Relaxed structures from a DFT study of the perfect 60° dislocation in ZnS (F-43m)

They can include metastable forms and reference structures, such as a clean host or a free molecule. Learned potentials proposed many of the starting structures, and made any amorphous part.

A clean dipole's atoms and cell (144 S and 144 Zn atoms), relaxed in r2SCAN:
288
Lattice="17.6708 -18.7432 -0.6414 21.9814 18.7432 0.5195 0 0 7.6228" pbc="T T T"
S 17.262 -0.594 0.003
S 23.75 -0.404 -0.039
Zn 19.289 0.322 -0.006
Zn 23.998 -2.734 0.244
S 21.841 -3.534 0.299
S 28.544 -3.43 0.311
S 19.883 -16.011 0.397
Zn 15.518 -15.227 0.441
S 22.082 -12.881 0.431
Zn 24.278 -12.077 0.416
S 24.247 -9.736 0.431
Zn 26.441 -8.944 0.435
S 26.395 -6.589 0.389
Zn 21.94 -5.861 0.398
Zn 28.591 -5.816 0.423
S 15.485 -12.902 0.514
Zn 17.687 -12.114 0.478
S 17.638 -9.793 0.535
Zn 19.837 -9.012 0.475
S 19.777 -6.697 0.48
Zn 17.463 -2.768 0.528
S 11.049 -9.731 0.637
Zn 13.254 -8.962 0.595
Zn 15.373 -5.874 0.615
Zn 30.769 -2.77 0.631
S 13.17 -6.649 0.658
Zn 8.8 -5.814 0.717
S 15.272 -3.574 0.7
S 35.22 -3.555 0.722
S 6.596 -6.598 0.752
S 8.75 -3.49 0.789
Zn 4.371 -2.715 0.833
Zn 10.957 -2.698 0.755
S 10.916 -0.363 0.839
S 37.45 -0.422 0.843
S 4.371 -0.379 0.907
S 30.88 -0.382 0.868
Zn 15.41 0.319 0.919
Zn 2.183 0.397 0.942
Zn 8.75 0.434 0.882
Zn 35.278 0.387 0.872
S 35.296 2.721 0.999
S 8.818 2.775 0.996
Zn 4.416 3.53 1.013
Zn 11.042 3.541 1.019
S 15.52 2.689 1.137
Zn 31.021 3.645 1.086
S 11.018 5.891 1.08
S 30.913 5.942 1.148
Zn 33.12 6.7 1.094
S 13.192 8.986 1.143
Zn 13.24 6.621 1.159
Zn 15.408 9.713 1.248
Zn 28.63 9.825 1.218
S 15.365 12.076 1.238
Zn 28.939 0.66 1.297
S 28.814 2.906 1.253
S 17.682 5.762 1.318
Zn 26.484 6.725 1.26
S 19.822 8.925 1.314
S 26.432 9.04 1.27
Zn 22.008 9.737 1.317
S 21.978 12.078 1.331
Zn 17.574 12.836 1.31
Zn 24.17 12.891 1.317
Zn 17.758 3.373 1.384
Zn 24.415 3.556 1.448
S 24.325 5.881 1.351
Zn 19.865 6.569 1.361
S 24.152 15.224 1.374
Zn 19.76 15.977 1.392
S 22.281 2.71 1.502
Zn 22.594 0.389 1.835
S 20.482 -0.435 1.926
S 27.037 -0.366 1.854
S 25.169 -3.487 2.17
Zn 20.685 -2.75 2.191
Zn 27.353 -2.729 2.176
S 16.592 -16.027 2.339
Zn 18.794 -15.229 2.309
Zn 20.98 -12.11 2.342
S 27.551 -9.722 2.345
Zn 23.13 -8.968 2.337
S 23.074 -6.631 2.307
S 29.71 -6.598 2.346
Zn 25.253 -5.837 2.285
S 18.779 -12.901 2.376
Zn 14.406 -12.094 2.429
S 20.946 -9.784 2.376
Zn 16.54 -8.997 2.45
Zn 18.665 -5.912 2.39
S 18.567 -3.621 2.393
S 12.202 -12.875 2.47
S 14.338 -9.775 2.492
S 16.467 -6.686 2.507
Zn 31.93 -5.887 2.497
S 31.897 -3.519 2.539
Zn 9.96 -8.926 2.552
S 9.889 -6.608 2.614
Zn 12.096 -5.826 2.574
S 12.025 -3.508 2.65
Zn 34.125 -2.773 2.629
Zn 14.235 -2.706 2.623
Zn 5.495 -5.822 2.666
S 5.464 -3.495 2.731
Zn 7.668 -2.698 2.704
S 14.164 -0.387 2.745
Zn 12.027 0.417 2.746
S 1.085 -0.403 2.843
S 7.652 -0.362 2.783
S 34.166 -0.419 2.771
Zn 5.469 0.419 2.817
Zn 32.033 0.445 2.789
Zn 38.551 0.381 2.754
S 5.512 2.755 2.914
S 12.143 2.765 2.925
Zn 34.246 3.548 2.914
Zn 7.72 3.55 2.905
S 32.036 2.766 2.977
Zn 14.396 3.461 3.029
S 7.71 5.892 2.961
Zn 9.916 6.669 2.983
Zn 12.086 9.777 3.038
S 14.344 5.831 3.073
Zn 29.815 6.735 3.066
S 29.737 9.046 3.115
Zn 27.664 3.674 3.169
S 27.616 5.968 3.158
Zn 16.564 6.553 3.208
S 16.513 8.921 3.162
S 23.132 8.976 3.222
Zn 18.71 9.703 3.215
Zn 25.312 9.799 3.182
S 18.676 12.056 3.217
S 25.277 12.126 3.217
Zn 20.874 12.851 3.239
S 18.949 2.649 3.337
S 21.013 5.82 3.276
Zn 23.182 6.64 3.255
S 20.855 15.194 3.292
Zn 23.056 16.001 3.286
S 25.568 2.767 3.37
Zn 21.107 3.473 3.382
Zn 25.845 0.471 3.713
S 17.262 -0.594 3.815
S 23.75 -0.404 3.773
Zn 19.289 0.322 3.805
S 21.841 -3.534 4.11
S 28.544 -3.43 4.123
Zn 23.998 -2.734 4.055
S 19.883 -16.011 4.208
S 22.082 -12.881 4.242
Zn 24.278 -12.077 4.228
S 24.247 -9.736 4.243
Zn 26.441 -8.944 4.246
S 26.395 -6.589 4.2
Zn 21.94 -5.861 4.21
Zn 28.591 -5.816 4.235
Zn 15.518 -15.227 4.252
S 15.485 -12.902 4.326
Zn 17.687 -12.114 4.29
S 17.638 -9.793 4.346
Zn 19.837 -9.012 4.286
S 19.777 -6.697 4.291
Zn 17.463 -2.768 4.34
S 11.049 -9.731 4.448
Zn 13.254 -8.962 4.407
Zn 15.373 -5.874 4.426
Zn 30.769 -2.77 4.442
S 13.17 -6.649 4.47
Zn 8.8 -5.814 4.529
S 15.272 -3.574 4.511
S 35.22 -3.555 4.533
S 6.596 -6.598 4.564
S 8.75 -3.49 4.6
Zn 4.371 -2.715 4.645
Zn 10.957 -2.698 4.567
S 10.916 -0.363 4.65
S 4.371 -0.379 4.719
S 30.88 -0.382 4.679
S 37.45 -0.422 4.654
Zn 15.41 0.319 4.73
Zn 8.75 0.434 4.693
Zn 35.278 0.387 4.684
Zn 2.183 0.397 4.753
S 35.296 2.721 4.811
S 8.818 2.775 4.808
Zn 4.416 3.53 4.825
Zn 11.042 3.541 4.83
S 15.52 2.689 4.949
Zn 31.021 3.645 4.897
S 11.018 5.891 4.891
Zn 33.12 6.7 4.906
S 30.913 5.942 4.96
Zn 13.24 6.621 4.97
S 13.192 8.986 4.954
Zn 28.63 9.825 5.03
S 15.365 12.076 5.049
Zn 28.938 0.66 5.109
S 28.814 2.906 5.065
S 17.682 5.762 5.13
Zn 26.484 6.725 5.071
S 19.822 8.925 5.125
S 26.432 9.04 5.082
Zn 15.408 9.713 5.059
Zn 22.008 9.737 5.129
S 21.978 12.078 5.143
Zn 17.574 12.836 5.122
Zn 24.17 12.891 5.128
Zn 17.758 3.373 5.196
S 24.325 5.881 5.163
Zn 19.865 6.569 5.172
S 24.152 15.224 5.185
Zn 19.76 15.977 5.203
S 22.281 2.71 5.314
Zn 24.415 3.556 5.26
Zn 22.594 0.389 5.647
S 20.482 -0.435 5.738
S 27.037 -0.366 5.666
S 25.169 -3.487 5.981
Zn 20.685 -2.75 6.003
Zn 27.353 -2.729 5.987
Zn 18.794 -15.229 6.12
Zn 23.13 -8.968 6.148
S 23.074 -6.631 6.118
Zn 25.253 -5.837 6.097
S 16.592 -16.027 6.151
S 18.779 -12.901 6.188
Zn 14.406 -12.094 6.24
Zn 20.98 -12.11 6.153
S 20.946 -9.784 6.187
S 27.551 -9.722 6.157
S 29.71 -6.598 6.157
Zn 18.665 -5.912 6.201
S 18.567 -3.621 6.204
S 12.202 -12.875 6.282
S 14.338 -9.775 6.303
Zn 16.54 -8.997 6.261
S 16.467 -6.686 6.318
Zn 31.93 -5.887 6.308
Zn 9.96 -8.926 6.364
S 9.889 -6.608 6.426
Zn 12.096 -5.826 6.386
S 31.897 -3.519 6.35
Zn 34.125 -2.773 6.44
Zn 14.235 -2.706 6.434
Zn 5.495 -5.822 6.477
S 5.464 -3.495 6.542
S 12.025 -3.508 6.461
Zn 7.668 -2.698 6.515
S 7.652 -0.362 6.595
S 14.164 -0.387 6.556
S 34.166 -0.419 6.582
Zn 5.469 0.419 6.628
Zn 12.027 0.417 6.557
Zn 32.033 0.445 6.601
Zn 38.551 0.381 6.565
S 1.085 -0.403 6.655
S 5.512 2.755 6.726
S 12.143 2.765 6.737
Zn 34.246 3.548 6.726
Zn 7.72 3.55 6.717
S 32.036 2.766 6.789
Zn 14.396 3.461 6.841
S 7.71 5.892 6.773
Zn 9.916 6.669 6.795
Zn 12.086 9.777 6.85
S 14.344 5.831 6.884
Zn 29.815 6.735 6.877
S 29.737 9.046 6.927
Zn 27.664 3.674 6.98
S 27.616 5.968 6.969
Zn 16.564 6.553 7.019
S 16.513 8.921 6.974
S 23.132 8.976 7.034
Zn 18.71 9.703 7.027
Zn 25.312 9.799 6.994
S 18.676 12.056 7.029
S 25.277 12.126 7.028
S 18.949 2.649 7.149
S 21.013 5.82 7.087
Zn 23.182 6.64 7.066
Zn 20.874 12.851 7.051
S 20.855 15.194 7.104
Zn 23.056 16.001 7.098
S 25.568 2.767 7.181
Zn 21.107 3.473 7.193
Zn 25.845 0.471 7.525

A clean dipole's atoms and cell (144 S and 144 Zn atoms), relaxed in r2SCAN:
288
Lattice="17.3831 -18.7011 -0.5683 22.3284 18.7011 0.4217 0 0 7.6228" pbc="T T T"
S 23.783 -0.4 -0.053
S 17.285 -0.582 -0.018
Zn 19.319 0.322 -0.013
Zn 23.983 -2.73 0.239
S 21.821 -3.522 0.294
S 28.533 -3.424 0.307
S 26.329 -6.574 0.398
Zn 21.871 -5.848 0.407
Zn 28.531 -5.807 0.433
S 19.651 -15.973 0.457
Zn 15.282 -15.192 0.502
S 21.906 -12.851 0.473
Zn 17.508 -12.087 0.522
Zn 24.109 -12.052 0.456
S 24.126 -9.713 0.456
Zn 19.712 -8.993 0.499
Zn 26.326 -8.927 0.458
S 19.701 -6.679 0.489
Zn 17.441 -2.758 0.518
S 15.3 -12.869 0.562
S 17.507 -9.767 0.564
Zn 13.119 -8.943 0.627
Zn 15.294 -5.86 0.626
Zn 30.764 -2.766 0.621
S 10.908 -9.708 0.674
S 13.084 -6.631 0.676
Zn 8.708 -5.805 0.738
S 15.244 -3.559 0.697
S 35.217 -3.546 0.713
S 6.498 -6.583 0.778
S 8.708 -3.482 0.796
Zn 4.326 -2.711 0.842
Zn 10.922 -2.694 0.758
S 10.93 -0.361 0.829
S 30.923 -0.383 0.842
S 37.504 -0.419 0.816
Zn 35.332 0.385 0.845
S 4.376 -0.377 0.902
Zn 15.438 0.318 0.915
Zn 2.189 0.395 0.937
Zn 8.765 0.431 0.874
S 35.402 2.717 0.967
S 8.883 2.77 0.981
Zn 4.478 3.52 0.997
Zn 11.113 3.531 1.002
S 11.14 5.879 1.047
Zn 33.277 6.682 1.046
S 15.595 2.684 1.125
Zn 31.121 3.631 1.057
S 31.064 5.928 1.106
Zn 13.367 6.604 1.125
S 13.368 8.967 1.095
S 28.909 2.898 1.23
Zn 26.63 6.706 1.221
S 26.626 9.02 1.217
Zn 15.588 9.689 1.197
Zn 28.83 9.799 1.16
S 15.595 12.051 1.173
Zn 17.81 12.806 1.243
Zn 24.415 12.86 1.246
Zn 28.982 0.652 1.281
S 17.81 5.752 1.283
S 24.465 5.869 1.314
Zn 19.999 6.554 1.324
S 20.006 8.908 1.263
Zn 22.197 9.713 1.265
S 22.217 12.053 1.264
S 24.446 15.191 1.289
Zn 20.052 15.94 1.306
Zn 17.837 3.367 1.365
Zn 24.504 3.546 1.425
S 22.365 2.707 1.48
S 27.073 -0.365 1.835
Zn 22.628 0.387 1.822
S 20.51 -0.429 1.916
S 25.153 -3.478 2.165
Zn 20.666 -2.744 2.187
Zn 27.343 -2.729 2.171
S 23.003 -6.614 2.316
Zn 25.189 -5.827 2.294
S 16.355 -15.988 2.402
Zn 18.563 -15.195 2.368
S 18.599 -12.869 2.421
Zn 20.806 -12.085 2.382
S 20.821 -9.759 2.401
S 27.434 -9.7 2.37
Zn 23.011 -8.949 2.361
S 29.649 -6.584 2.357
Zn 18.591 -5.899 2.398
S 18.542 -3.608 2.384
S 12.012 -12.844 2.522
Zn 14.222 -12.067 2.475
S 14.202 -9.75 2.525
Zn 16.411 -8.976 2.477
S 16.386 -6.666 2.52
Zn 31.873 -5.876 2.504
S 31.89 -3.511 2.531
Zn 9.819 -8.909 2.588
S 9.797 -6.593 2.636
Zn 12.009 -5.816 2.591
Zn 34.123 -2.768 2.618
Zn 14.205 -2.7 2.618
S 5.417 -3.487 2.741
S 11.988 -3.499 2.653
Zn 7.627 -2.695 2.709
S 14.183 -0.384 2.737
S 34.215 -0.417 2.744
Zn 12.047 0.415 2.736
Zn 38.611 0.38 2.726
S 1.084 -0.4 2.84
S 7.661 -0.361 2.776
Zn 5.48 0.416 2.811
Zn 32.082 0.441 2.763
S 5.573 2.75 2.899
S 12.213 2.76 2.91
S 32.138 2.759 2.949
Zn 7.786 3.54 2.888
Zn 34.352 3.538 2.881
S 7.827 5.879 2.929
Zn 10.039 6.651 2.95
Zn 14.472 3.451 3.015
S 14.47 5.819 3.041
Zn 29.967 6.715 3.022
Zn 12.262 9.752 2.989
Zn 27.759 3.662 3.145
S 27.762 5.954 3.12
S 16.693 8.904 3.113
S 29.937 9.025 3.058
Zn 25.507 9.775 3.128
S 25.521 12.1 3.147
Zn 27.727 12.888 3.112
S 21.147 5.81 3.24
Zn 16.694 6.538 3.172
Zn 23.322 6.624 3.217
S 23.32 8.957 3.171
Zn 18.895 9.68 3.164
S 18.91 12.031 3.152
Zn 21.114 12.821 3.171
S 21.144 15.161 3.209
Zn 23.352 15.964 3.2
S 19.028 2.649 3.318
S 25.657 2.762 3.346
Zn 21.191 3.465 3.36
Zn 25.884 0.466 3.697
S 17.285 -0.582 3.793
S 23.783 -0.4 3.758
Zn 19.319 0.322 3.798
S 21.821 -3.522 4.105
S 28.533 -3.424 4.119
Zn 23.983 -2.73 4.05
S 26.329 -6.574 4.21
Zn 21.871 -5.848 4.218
Zn 28.531 -5.807 4.245
S 19.651 -15.973 4.268
Zn 15.282 -15.192 4.314
S 21.906 -12.851 4.284
Zn 17.508 -12.087 4.333
Zn 24.109 -12.052 4.267
S 24.126 -9.713 4.267
Zn 19.712 -8.993 4.311
Zn 26.326 -8.927 4.27
S 19.701 -6.679 4.3
Zn 17.441 -2.758 4.329
S 15.3 -12.869 4.373
S 17.507 -9.767 4.375
Zn 13.119 -8.943 4.438
Zn 15.294 -5.86 4.438
Zn 30.764 -2.766 4.432
S 10.908 -9.708 4.485
S 13.084 -6.631 4.488
Zn 8.708 -5.805 4.55
S 15.244 -3.559 4.508
S 35.217 -3.546 4.524
S 6.498 -6.583 4.589
S 8.708 -3.482 4.607
Zn 10.922 -2.694 4.569
S 10.93 -0.361 4.641
S 37.504 -0.419 4.627
Zn 4.326 -2.711 4.653
S 4.376 -0.377 4.713
S 30.923 -0.383 4.653
Zn 15.438 0.318 4.727
Zn 2.189 0.395 4.749
Zn 8.765 0.431 4.686
Zn 35.332 0.385 4.657
S 35.402 2.717 4.778
S 8.883 2.77 4.792
Zn 4.478 3.52 4.809
Zn 11.113 3.531 4.814
S 15.595 2.684 4.936
Zn 31.121 3.631 4.868
S 11.14 5.879 4.859
S 31.064 5.928 4.918
Zn 13.367 6.604 4.937
Zn 33.277 6.682 4.858
S 13.368 8.967 4.906
S 28.909 2.898 5.042
Zn 26.63 6.706 5.032
S 26.626 9.02 5.028
Zn 15.588 9.689 5.009
Zn 28.83 9.799 4.972
S 15.595 12.051 4.985
Zn 28.982 0.652 5.093
S 17.81 5.752 5.095
S 24.465 5.869 5.126
Zn 19.999 6.554 5.136
S 20.006 8.908 5.075
Zn 22.197 9.713 5.076
S 22.217 12.053 5.075
Zn 17.81 12.806 5.055
Zn 24.415 12.86 5.058
S 24.446 15.191 5.1
Zn 20.052 15.94 5.118
Zn 17.837 3.367 5.177
Zn 24.504 3.546 5.236
S 22.365 2.707 5.292
S 27.073 -0.365 5.647
Zn 22.628 0.387 5.633
S 20.51 -0.429 5.727
S 25.153 -3.478 5.977
Zn 20.666 -2.744 5.998
Zn 27.343 -2.729 5.983
S 23.003 -6.614 6.127
Zn 25.189 -5.827 6.106
S 16.355 -15.988 6.213
Zn 18.563 -15.195 6.179
S 18.599 -12.869 6.232
Zn 20.806 -12.085 6.194
S 20.821 -9.759 6.213
S 27.434 -9.7 6.181
Zn 23.011 -8.949 6.172
S 29.649 -6.584 6.168
Zn 18.591 -5.899 6.209
S 18.542 -3.608 6.195
S 12.012 -12.844 6.333
Zn 14.222 -12.067 6.287
S 14.202 -9.75 6.336
Zn 16.411 -8.976 6.289
S 16.386 -6.666 6.331
Zn 31.873 -5.876 6.316
S 31.89 -3.511 6.342
Zn 9.819 -8.909 6.399
S 9.797 -6.593 6.447
Zn 12.009 -5.816 6.402
Zn 34.123 -2.768 6.43
Zn 14.205 -2.7 6.43
S 11.988 -3.499 6.465
Zn 7.627 -2.695 6.521
S 14.183 -0.384 6.548
Zn 12.047 0.415 6.548
Zn 38.611 0.38 6.538
S 5.417 -3.487 6.552
S 7.661 -0.361 6.587
S 34.215 -0.417 6.556
Zn 5.48 0.416 6.622
Zn 32.082 0.441 6.574
S 1.084 -0.4 6.651
S 5.573 2.75 6.71
S 12.213 2.76 6.721
Zn 7.786 3.54 6.7
Zn 34.352 3.538 6.692
S 7.827 5.879 6.74
S 32.138 2.759 6.761
Zn 14.472 3.451 6.827
Zn 10.039 6.651 6.761
Zn 29.967 6.715 6.834
Zn 12.262 9.752 6.801
S 14.47 5.819 6.852
S 27.762 5.954 6.931
S 16.693 8.904 6.924
S 29.937 9.025 6.869
Zn 25.507 9.775 6.939
Zn 27.727 12.888 6.923
Zn 27.759 3.662 6.957
Zn 16.694 6.538 6.984
Zn 23.322 6.624 7.028
S 23.32 8.957 6.982
Zn 18.895 9.68 6.975
S 18.91 12.031 6.963
S 25.521 12.1 6.959
Zn 21.114 12.821 6.982
S 21.144 15.161 7.02
Zn 23.352 15.964 7.011
S 19.028 2.649 7.13
S 21.147 5.81 7.051
S 25.657 2.762 7.157
Zn 21.191 3.465 7.172
Zn 25.884 0.466 7.508

A clean dipole's atoms and cell (144 S and 144 Zn atoms), relaxed in r2SCAN:
288
Lattice="18.4902 -18.7603 -0.005 21.0934 18.7603 0.0113 0 0 7.6228" pbc="T T T"
S 19.949 -16.031 0.944
Zn 22.235 -15.253 0.945
Zn 15.753 -15.121 0.944
S 22.32 -12.903 0.946
S 15.776 -12.831 0.945
Zn 24.567 -12.174 0.947
Zn 17.996 -12.056 0.945
S 24.589 -9.805 0.948
S 11.434 -9.725 0.946
S 17.992 -9.74 0.946
Zn 26.809 -9.076 0.948
Zn 20.197 -8.974 0.947
Zn 13.629 -8.931 0.946
S 7.04 -6.668 0.946
S 26.803 -6.691 0.949
S 13.596 -6.643 0.947
S 20.164 -6.642 0.948
Zn 9.242 -5.869 0.946
Zn 22.358 -5.893 0.949
Zn 15.764 -5.824 0.947
S 9.237 -3.612 0.947
S 15.704 -3.518 0.948
S 22.287 -3.549 0.95
Zn 5.037 -2.716 0.947
Zn 11.385 -2.687 0.947
Zn 17.855 -2.717 0.949
S 5.262 -0.415 0.948
S 11.266 -0.45 0.948
Zn 7.621 0.266 0.949
Zn 1.064 0.411 0.948
Zn 15.47 0.404 0.95
S 8.18 2.657 0.95
Zn 28.997 -5.933 0.95
S 28.968 -3.537 0.951
Zn 31.187 -2.851 0.952
Zn 24.471 -2.805 0.951
S 24.238 -0.452 0.953
S 17.725 -0.385 0.951
S 30.826 -0.407 0.954
S 38.365 -0.42 0.954
Zn 21.994 0.387 0.952
Zn 28.522 0.471 0.953
Zn 34.72 0.657 0.954
S 15.109 2.745 0.951
S 21.735 2.717 0.952
S 28.235 2.762 0.953
S 34.586 2.886 0.955
Zn 10.501 3.251 0.95
Zn 17.287 3.515 0.952
Zn 23.885 3.528 0.953
Zn 30.312 3.733 0.954
S 10.502 5.728 0.952
S 23.809 5.846 0.955
S 17.201 5.867 0.953
S 30.338 5.99 0.955
Zn 12.69 6.543 0.953
Zn 19.39 6.631 0.954
Zn 25.96 6.695 0.955
Zn 32.537 6.76 0.956
S 12.732 8.95 0.954
S 19.374 8.976 0.955
S 25.949 8.992 0.956
Zn 14.933 9.724 0.955
Zn 21.575 9.756 0.956
Zn 28.134 9.81 0.957
S 14.987 12.112 0.956
S 21.602 12.088 0.957
Zn 17.219 12.848 0.957
Zn 23.815 12.899 0.957
S 17.332 15.217 0.958
S 23.892 15.216 0.958
Zn 19.592 15.998 0.958
S 16.682 -16.028 2.85
Zn 10.337 -8.944 2.85
Zn 32.363 -5.891 2.847
S 32.434 -3.472 2.822
Zn 34.721 -2.799 2.837
S 27.544 -0.436 2.837
Zn 25.24 0.384 2.836
S 31.399 2.916 2.848
Zn 27.107 3.612 2.83
Zn 18.942 -15.214 2.852
S 19.028 -12.885 2.852
Zn 21.26 -12.113 2.853
Zn 14.728 -12.021 2.856
S 21.28 -9.771 2.853
S 27.917 -9.84 2.854
S 14.714 -9.729 2.853
Zn 23.496 -9.025 2.854
Zn 16.909 -8.937 2.853
S 10.323 -6.671 2.852
S 23.478 -6.669 2.856
S 16.87 -6.627 2.853
S 30.147 -6.642 2.856
Zn 5.98 -5.856 2.852
Zn 25.679 -5.93 2.858
Zn 12.497 -5.838 2.852
Zn 19.052 -5.848 2.854
S 6.018 -3.571 2.853
S 12.455 -3.564 2.853
S 25.627 -3.56 2.863
S 18.98 -3.522 2.854
Zn 21.15 -2.754 2.855
Zn 27.819 -2.823 2.875
Zn 8.232 -2.724 2.853
Zn 14.581 -2.706 2.854
S 8.475 -0.501 2.855
S 2.041 -0.41 2.85
S 14.499 -0.393 2.855
S 20.98 -0.412 2.861
S 35.096 -0.425 2.872
Zn 12.181 0.271 2.854
Zn 4.323 0.397 2.853
Zn 18.74 0.408 2.858
Zn 37.437 0.419 2.88
Zn 31.359 0.69 2.853
S 4.789 2.723 2.855
S 11.729 2.665 2.856
S 18.441 2.743 2.858
S 25.003 2.707 2.855
Zn 7.121 3.428 2.856
Zn 13.909 3.462 2.856
Zn 20.612 3.518 2.859
Zn 33.606 3.702 2.891
S 7.157 5.815 2.857
S 13.861 5.839 2.858
S 20.519 5.853 2.86
S 27.077 5.9 2.855
S 33.608 5.969 2.865
Zn 9.408 6.511 2.858
Zn 16.051 6.613 2.86
Zn 22.694 6.642 2.861
Zn 29.232 6.754 2.862
S 16.057 8.983 2.862
S 22.671 8.965 2.862
S 29.231 9.031 2.863
Zn 11.622 9.712 2.861
Zn 18.264 9.742 2.863
Zn 24.857 9.782 2.864
S 18.305 12.098 2.867
S 24.869 12.088 2.863
Zn 20.53 12.872 2.863
S 20.629 15.213 2.866
Zn 22.876 16.025 2.865
S 19.955 -16.03 4.756
Zn 22.24 -15.25 4.756
Zn 15.704 -15.177 4.755
S 15.76 -12.871 4.756
S 22.326 -12.899 4.757
Zn 24.573 -12.167 4.758
Zn 17.979 -12.072 4.757
S 17.986 -9.753 4.758
S 24.6 -9.795 4.759
S 11.431 -9.721 4.757
Zn 26.82 -9.058 4.76
Zn 20.191 -8.979 4.758
Zn 13.627 -8.928 4.757
S 7.04 -6.668 4.758
S 26.832 -6.664 4.761
S 13.595 -6.642 4.758
S 20.161 -6.645 4.759
Zn 9.242 -5.87 4.758
Zn 22.355 -5.892 4.76
Zn 29.03 -5.882 4.762
Zn 15.763 -5.823 4.759
S 9.237 -3.613 4.759
S 15.704 -3.517 4.759
S 22.283 -3.546 4.761
S 29.07 -3.452 4.763
Zn 24.461 -2.79 4.762
Zn 31.338 -2.83 4.764
Zn 5.039 -2.715 4.759
Zn 11.385 -2.687 4.759
Zn 17.856 -2.717 4.76
S 11.267 -0.45 4.76
S 5.259 -0.414 4.76
S 17.722 -0.385 4.762
S 24.267 -0.434 4.764
S 31.82 -0.404 4.765
S 38.391 -0.434 4.766
Zn 7.618 0.266 4.76
Zn 1.082 0.41 4.76
Zn 15.467 0.403 4.761
Zn 22.012 0.387 4.763
Zn 34.17 0.486 4.765
Zn 27.997 0.609 4.765
S 8.18 2.656 4.761
S 15.108 2.745 4.762
S 21.74 2.717 4.764
S 28.207 2.84 4.765
S 34.551 2.764 4.766
Zn 10.501 3.25 4.762
Zn 17.286 3.514 4.763
Zn 23.892 3.526 4.764
Zn 30.35 3.708 4.766
S 10.503 5.727 4.763
S 23.811 5.844 4.766
S 17.201 5.866 4.765
S 30.336 5.972 4.767
Zn 12.691 6.542 4.764
Zn 19.391 6.629 4.766
Zn 25.965 6.683 4.766
Zn 32.53 6.765 4.767
S 12.733 8.949 4.765
S 19.376 8.973 4.767
S 25.951 8.983 4.768
Zn 14.931 9.735 4.766
Zn 21.575 9.756 4.767
Zn 28.132 9.811 4.768
S 14.975 12.13 4.767
S 21.603 12.088 4.768
Zn 17.209 12.865 4.768
Zn 23.815 12.9 4.769
S 17.298 15.238 4.769
S 23.895 15.217 4.77
Zn 19.575 15.987 4.77
Zn 33.606 3.702 6.641
S 16.682 -16.028 6.661
Zn 18.942 -15.214 6.66
S 19.028 -12.885 6.662
Zn 21.26 -12.113 6.662
Zn 14.728 -12.021 6.657
S 21.28 -9.771 6.663
S 27.917 -9.84 6.665
S 14.714 -9.729 6.661
Zn 23.496 -9.026 6.664
Zn 10.337 -8.944 6.664
Zn 16.909 -8.937 6.663
S 10.323 -6.671 6.664
S 23.478 -6.669 6.664
S 16.87 -6.627 6.664
S 30.147 -6.642 6.668
Zn 5.98 -5.856 6.664
Zn 25.679 -5.93 6.663
Zn 32.363 -5.891 6.678
Zn 12.497 -5.838 6.664
Zn 19.052 -5.848 6.665
S 6.018 -3.571 6.665
S 12.455 -3.564 6.665
S 25.627 -3.56 6.661
S 18.98 -3.522 6.666
S 32.434 -3.472 6.705
Zn 21.15 -2.754 6.668
Zn 27.819 -2.823 6.651
Zn 34.722 -2.799 6.692
Zn 8.232 -2.724 6.665
Zn 14.581 -2.706 6.665
S 8.475 -0.501 6.665
S 2.041 -0.411 6.669
S 14.499 -0.393 6.667
S 20.98 -0.412 6.665
S 27.544 -0.436 6.692
S 35.095 -0.425 6.659
Zn 12.181 0.271 6.666
Zn 4.323 0.397 6.667
Zn 18.74 0.408 6.666
Zn 25.24 0.384 6.692
Zn 37.437 0.419 6.652
Zn 31.36 0.69 6.679
S 4.789 2.723 6.667
S 11.729 2.665 6.667
S 18.441 2.743 6.668
S 25.003 2.707 6.673
S 31.399 2.915 6.683
Zn 7.121 3.428 6.667
Zn 13.909 3.462 6.668
Zn 20.612 3.518 6.668
Zn 27.107 3.612 6.7
S 7.157 5.815 6.669
S 13.861 5.839 6.67
S 20.519 5.853 6.671
S 27.077 5.9 6.678
S 33.608 5.969 6.669
Zn 9.408 6.511 6.669
Zn 16.051 6.613 6.67
Zn 22.694 6.642 6.671
Zn 29.232 6.754 6.672
S 16.057 8.983 6.67
S 22.671 8.965 6.673
S 29.231 9.031 6.672
Zn 11.622 9.712 6.67
Zn 18.264 9.742 6.671
Zn 24.857 9.782 6.672
S 18.305 12.098 6.669
S 24.869 12.088 6.674
Zn 20.53 12.872 6.674
S 20.629 15.213 6.673
Zn 22.876 16.025 6.675
